Relaxed surfaces of Zr8CO3 (C2/m)

Miller indices refer to the conventional cell with roughly a = 10.5 Å, b = 6.6 Å, c = 7.8 Å, beta = 132.5°. A slab's termination, or an adsorbate's site, needn't be the most stable one. Unless it was free, the lattice is the bulk crystal's, which may come from another functional.

A (31-2) slab (8 C, 24 O and 64 Zr atoms), relaxed in r2SCAN with the first 36 atoms held:
96
Lattice="10.1742 0 0 2.1551 12.9916 0 0 0 26.9094" pbc="T T F"
Zr 0.955 3.169 11.841
Zr 1.506 6.457 11.848
Zr 2.033 9.664 11.841
Zr 2.583 12.953 11.848
O 3.249 2.813 11.966
O 3.788 6.061 11.966
O 4.327 9.309 11.966
O 4.865 12.557 11.966
Zr 5.543 2.457 12.091
Zr 6.07 5.664 12.084
Zr 6.62 8.953 12.091
Zr 7.147 12.16 12.084
Zr 8.5 1.956 13.318
Zr 8.992 5.212 13.286
Zr 9.578 8.452 13.318
Zr 10.07 11.707 13.286
C 0.582 1.585 13.455
O 1.12 4.833 13.455
C 1.659 8.081 13.455
O 2.198 11.329 13.455
Zr 2.837 1.214 13.592
Zr 3.423 4.455 13.623
Zr 3.914 7.71 13.592
Zr 4.5 10.951 13.623
Zr 5.795 0.713 14.818
Zr 6.345 4.002 14.825
Zr 6.872 7.209 14.818
Zr 7.422 10.498 14.825
O 8.088 0.358 14.943
O 8.627 3.606 14.943
O 9.166 6.853 14.943
O 9.704 10.101 14.943
Zr 0.208 0.002 15.069
Zr 0.735 3.209 15.062
Zr 1.285 6.498 15.069
Zr 1.812 9.705 15.062
C 0.351 0.013 7.75
Zr 3.867 9.337 7.793
O 1.86 9.635 7.792
Zr 4.515 12.634 7.759
Zr 2.749 2.929 7.867
Zr 3.305 6.062 7.871
Zr 11.757 11.444 8.823
Zr 5.79 2.416 8.96
Zr 6.345 5.64 8.964
Zr 6.951 8.892 8.975
Zr 7.476 12.099 8.971
Zr 10.182 1.631 9.054
Zr 11.324 8.193 9.123
O 9.12 8.535 9.14
O 9.607 11.788 9.124
O 7.971 2.034 9.151
Zr 10.787 4.934 9.168
O 8.577 5.278 9.152
Zr 3.095 1.191 10.324
Zr 4.145 7.669 10.311
Zr 4.745 10.884 10.323
C 5.933 4.044 10.449
Zr 3.654 4.413 10.368
O 5.401 0.801 10.454
O 6.448 7.283 10.466
C 7.015 10.536 10.467
Zr 8.2 3.668 10.602
Zr 8.763 6.911 10.618
Zr 9.289 10.17 10.641
Zr 7.693 0.419 10.656
Zr 3.656 2.755 16.288
Zr 4.208 6.002 16.275
Zr 4.722 9.25 16.253
Zr 5.286 12.502 16.29
O 7.027 8.872 16.436
O 5.953 2.385 16.467
C 6.481 5.621 16.45
C 7.553 12.125 16.451
Zr 8.255 1.996 16.553
Zr 8.769 5.246 16.58
Zr 9.318 8.467 16.603
Zr 9.822 11.767 16.577
O 3.306 1.149 17.764
Zr 1.108 1.523 17.753
O 3.86 4.393 17.757
Zr 1.659 4.788 17.774
O 4.427 7.639 17.783
O 4.945 10.896 17.759
Zr 5.53 0.751 17.943
Zr 6.57 7.27 17.935
Zr 7.069 10.543 17.935
Zr 2.743 11.199 17.856
Zr 6.079 4.059 17.951
Zr 2.263 8.005 18.05
Zr 8.582 0.348 19.044
Zr 9.097 3.431 19.026
O 1.443 6.365 19.11
Zr 9.626 6.756 19.112
C 1.895 9.78 19.147
Zr 10.043 10.041 19.156

A (310) slab (5 C, 15 O and 40 Zr atoms), relaxed in r2SCAN with the first 24 atoms held:
60
Lattice="7.7342 0 0 3.5408 10.6023 0 0 0 26.4157" pbc="T T F"
Zr 4.39 3.752 11.115
Zr 10.053 9.089 11.15
O 2.097 3.892 11.416
O 7.734 9.193 11.416
Zr 7.538 4.032 11.717
Zr 5.415 9.297 11.681
Zr 4.39 0.726 12.299
Zr 2.272 6.019 12.336
O 2.097 0.827 12.616
C 7.734 6.129 12.616
Zr 7.538 0.929 12.932
Zr 5.462 6.238 12.895
Zr 2.319 2.96 13.55
Zr 7.93 8.225 13.514
O 7.734 3.064 13.815
O 5.638 8.365 13.815
Zr 5.415 3.168 14.081
Zr 3.345 8.506 14.116
Zr 7.93 5.2 14.699
Zr 5.813 10.493 14.736
C 0 0 15.015
O 5.638 5.301 15.015
Zr 5.462 0.109 15.295
Zr 3.345 5.403 15.331
Zr 6.318 7.744 7.648
Zr 8.458 2.475 7.715
O 6.368 2.706 7.932
C 4.187 7.967 7.922
Zr 9.747 7.989 8.247
Zr 4.069 2.652 8.263
Zr 6.483 4.687 8.837
Zr 4.372 9.972 8.811
O 4.225 4.638 9.036
O 9.865 9.98 9.029
Zr 1.897 4.759 9.325
Zr 7.547 10.129 9.377
Zr 6.448 1.516 9.907
Zr 4.369 6.818 9.869
C 4.187 1.655 10.198
O 9.83 6.98 10.191
Zr 1.925 1.754 10.5
Zr 7.546 7.038 10.518
Zr 7.936 2.108 15.915
Zr 5.857 7.441 15.931
O 5.683 2.264 16.156
O 3.581 7.525 16.213
Zr 9.01 7.654 16.517
Zr 3.414 2.384 16.568
Zr 5.807 4.437 17.148
Zr 3.721 9.706 17.086
O 9.146 9.8 17.402
C 3.54 4.516 17.459
Zr 9.019 4.525 17.612
Zr 6.887 9.784 17.602
Zr 5.716 1.225 18.102
Zr 3.63 6.529 18.182
O 3.446 1.136 18.539
O 9.078 6.487 18.531
Zr 1.368 1.455 18.703
Zr 6.999 6.811 18.707

A (51-1) slab (6 C, 18 O and 48 Zr atoms), relaxed in r2SCAN with the first 26 atoms held:
72
Lattice="10.1556 0 0 3.2046 10.9418 0 0 0 25.5811" pbc="T T F"
Zr 7.892 4.648 11.042
Zr 9.461 10.104 10.998
O 9.625 3.126 11.262
O 11.227 8.597 11.262
Zr 1.202 1.604 11.483
Zr 2.838 7.091 11.526
Zr 5.733 2.274 11.938
Zr 7.364 7.736 11.908
O 7.492 0.782 12.148
C 9.095 6.253 12.148
Zr 10.825 4.769 12.387
Zr 12.457 10.231 12.357
Zr 5.196 5.415 12.769
Zr 6.831 10.901 12.812
O 6.962 3.908 13.033
O 8.564 9.379 13.033
Zr 8.728 2.401 13.297
Zr 10.297 7.857 13.253
Zr 3.099 3.047 13.679
Zr 4.672 8.527 13.709
C 4.829 1.563 13.918
O 6.432 7.034 13.918
Zr 8.191 5.542 14.128
Zr 6.56 0.08 14.158
Zr 0.931 0.726 14.539
Zr 2.566 6.212 14.583
Zr 3.186 3.052 7.735
O 4.973 1.713 7.882
O 6.809 7.036 7.971
Zr 6.44 0.191 8.11
Zr 8.201 5.592 8.101
Zr 0.942 0.64 8.521
Zr 2.461 6.057 8.493
C 4.248 4.711 8.598
O 5.871 10.219 8.785
Zr 6.022 3.305 8.939
Zr 7.522 8.764 8.87
Zr 10.585 3.803 9.397
Zr 12.151 9.273 9.397
O 2.164 2.273 9.523
O 3.696 7.753 9.451
Zr 5.442 6.357 9.552
Zr 3.888 0.857 9.737
Zr 8.397 1.442 10.076
Zr 9.966 6.956 10.153
O 1.624 5.459 10.439
C 3.216 10.898 10.369
Zr 4.921 9.404 10.615
Zr 3.345 3.97 10.651
O 4.356 4.709 14.747
O 5.904 10.186 14.778
Zr 6.07 3.168 15.024
Zr 7.695 8.666 15.045
Zr 10.593 3.869 15.53
Zr 12.205 9.322 15.525
O 2.14 2.334 15.649
C 3.766 7.845 15.71
Zr 3.974 0.875 15.92
Zr 5.515 6.366 15.912
Zr 10.027 6.909 16.241
Zr 8.46 1.426 16.316
O 11.776 5.551 16.545
O 0.067 0.015 16.569
Zr 3.415 3.997 16.615
Zr 5.003 9.473 16.673
Zr 9.508 9.96 17.13
Zr 7.97 4.391 17.16
O 11.122 8.443 17.319
C 9.646 2.962 17.367
Zr 1.193 1.669 17.514
Zr 2.771 7.103 17.492
Zr 5.741 2.233 17.886

A (221) slab (6 C, 18 O and 48 Zr atoms), relaxed in r2SCAN with the first 30 atoms held:
72
Lattice="6.1895 0 0 0.8398 15.9364 0 0 0 26.9694" pbc="T T F"
Zr 2.877 4.19 11.304
Zr 6.428 12.125 11.305
O 0.882 3.011 11.49
O 4.397 10.979 11.49
Zr 5.077 1.832 11.675
Zr 2.366 9.833 11.675
Zr 1.976 1.144 12.318
Zr 5.513 9.137 12.343
C 0 0 12.487
O 3.515 7.968 12.487
Zr 1.516 6.8 12.631
Zr 5.053 14.793 12.656
Zr 4.663 6.103 13.3
Zr 1.952 14.105 13.299
O 2.632 4.957 13.485
O 6.147 12.926 13.485
Zr 0.601 3.812 13.67
Zr 4.152 11.747 13.67
Zr 3.748 3.115 14.338
Zr 1.051 11.058 14.313
O 1.75 1.946 14.482
C 5.264 9.915 14.482
Zr 5.941 0.778 14.626
Zr 3.288 8.771 14.651
Zr 2.898 0.081 15.295
Zr 6.376 8.083 15.294
O 4.382 6.904 15.48
O 1.707 14.872 15.48
Zr 2.387 5.725 15.665
Zr 5.865 13.726 15.664
O 4.207 14.75 7.719
Zr 2.43 13.764 7.838
Zr 5.12 5.937 7.91
Zr 2.002 5.129 8.419
Zr 5.397 13.173 8.408
O 6.133 4.07 8.503
C 3.483 11.985 8.521
Zr 1.564 10.865 8.744
Zr 4.177 2.986 8.79
Zr 1.063 2.267 9.417
Zr 4.563 10.207 9.394
O 5.241 1.146 9.467
O 2.578 9.079 9.511
Zr 4.139 15.885 9.562
Zr 0.639 7.805 9.703
Zr 3.69 7.209 10.285
Zr 1.052 15.211 10.311
C 1.768 6.007 10.491
O 5.262 13.998 10.455
Zr 5.963 4.879 10.723
Zr 3.247 12.834 10.717
Zr 5.508 5.053 16.229
Zr 2.841 13.017 16.27
C 3.507 3.887 16.505
O 0.833 11.877 16.461
Zr 1.539 2.719 16.7
Zr 5.083 10.644 16.663
Zr 2.006 10.071 17.245
Zr 4.556 2.072 17.403
O 2.676 0.811 17.498
O 6.25 8.828 17.467
Zr 4.217 7.685 17.56
Zr 1.552 15.596 17.569
Zr 1.087 7.039 18.162
Zr 4.553 14.904 18.219
O 5.329 5.889 18.478
C 2.628 13.827 18.451
Zr 3.312 4.71 18.561
Zr 6.825 12.758 18.551
Zr 6.345 4.12 19.107
Zr 3.643 11.953 19.089
O 4.557 3.166 19.266

A (11-2) slab (4 C, 12 O and 32 Zr atoms), relaxed in r2SCAN with the first 18 atoms held:
48
Lattice="6.1895 0 0 0.9559 10.1292 0 0 0 28.3064" pbc="T T F"
Zr 2.014 3.158 12.19
Zr 5.619 8.266 12.175
C 1.765 0.916 12.584
O 5.338 5.98 12.584
Zr 5.056 3.694 12.993
Zr 2.472 8.803 12.978
Zr 3.741 0.883 13.74
Zr 1.143 5.958 13.777
O 0.898 3.677 14.153
O 4.471 8.742 14.153
Zr 0.653 1.396 14.529
Zr 4.244 6.471 14.567
Zr 2.929 3.66 15.314
Zr 6.469 8.68 15.329
O 2.647 1.374 15.722
C 6.22 6.438 15.722
Zr 5.972 4.196 16.116
Zr 3.322 9.217 16.131
Zr 5.454 4.81 7.677
O 2.769 7.741 8.197
Zr 2.4 5.677 8.349
Zr 0.988 2.652 9.125
Zr 4.676 7.598 9.059
O 1.057 0.488 9.532
C 4.404 5.504 9.485
Zr 1.589 8.446 9.771
Zr 4.161 3.333 9.945
Zr 6.452 5.506 10.586
Zr 2.844 0.44 10.706
O 3.566 8.276 10.928
O 6.186 3.221 11.032
Zr 5.978 0.949 11.405
Zr 3.332 6.04 11.426
Zr 4.645 1.299 16.91
Zr 2.026 6.422 16.892
O 1.818 4.15 17.349
O 5.377 9.18 17.297
Zr 5.132 6.92 17.597
Zr 1.538 1.84 17.679
Zr 1.183 9.085 18.44
Zr 3.822 4.041 18.54
O 0.763 6.869 18.747
C 3.546 1.834 18.838
Zr 0.826 4.786 19.203
Zr 4.237 9.791 19.15
Zr 5.589 1.643 19.896
O 2.484 4.237 20.294
Zr 2.485 2.276 20.689
